Relaxed point defects in AgCd2GaSe2S2 (Cm)

Each is one defect in a periodic cell, named by the atoms that it adds and removes. Nearby atoms may have rearranged, and its site needn't be the most stable one. Unless it was free, the lattice is the bulk crystal's, which may come from another functional.

One Se vacancy (Ag8Cd16Ga8S16Se15), relaxed in r2SCAN+rVV10:
63
Lattice="3.1544 8.0925 -6.4973 6.3088 0 -12.9947 -5.5251 16.185 -19.5017" pbc="T T T"
S 2.31 20.286 -34.709
Cd 4.476 20.241 -33.273
S 0.708 18.052 -31.182
S 0.82 22.252 -30.95
Cd 2.88 18.146 -29.87
S -0.873 16.185 -28.208
S -0.844 20.176 -28.212
Se 2.806 14.168 -27.307
Se 2.806 18.202 -27.307
Cd 1.299 16.185 -26.8
Cd 1.322 20.222 -26.775
Ag 5.179 14.19 -26.107
Ag -2.344 16.185 -26.03
S -2.447 22.411 -24.684
S 5.141 12.159 -24.516
S -2.334 18.21 -24.452
Se 1.301 12.103 -24.058
Se 1.29 16.185 -24.094
Cd 7.32 12.201 -23.267
Cd -0.139 14.142 -23.179
Cd -0.139 18.228 -23.179
Ga 3.502 12.091 -22.98
Ga 3.471 16.185 -23.012
S 3.475 14.151 -21.662
S 3.667 10.063 -21.607
S -4.15 16.185 -21.631
Se -0.349 14.197 -20.641
Se -0.349 18.173 -20.641
Cd 6.069 9.64 -20.42
Cd -1.951 16.185 -20.319
Ag 8.51 8.093 -19.973
Ag 2.024 10.088 -19.61
Ag 2.044 14.264 -19.45
S 1.998 8.093 -17.996
S 1.986 12.118 -18.019
Se 5.642 6.114 -17.719
Se 5.642 10.071 -17.719
Se -1.853 12.174 -17.56
Se -1.801 16.185 -17.6
Cd -3.429 14.224 -16.875
Cd 4.166 12.076 -16.769
Cd 4.164 8.093 -16.711
Ga 7.79 6.099 -16.582
Ga 0.347 12.186 -16.483
Ga 0.349 16.185 -16.471
S 0.32 10.127 -15.165
S 0.513 14.214 -15.109
Se 3.937 3.939 -14.212
Se 3.935 8.093 -14.167
Cd 2.45 6.014 -13.713
Cd 2.45 10.171 -13.713
Ag 6.32 4.071 -13.026
Ag -1.111 10.013 -12.952
S -0.97 8.093 -11.289
Se 2.406 6.143 -10.98
Se 2.406 10.042 -10.98
Ga 4.635 1.994 -10.085
Ga 4.619 6.052 -10.005
Cd 1.047 8.093 -9.664
Se 0.782 4.153 -7.715
Cd -0.239 6.545 -7.425
Ag 3.165 4.021 -6.529
Ga 1.465 2.04 -3.508
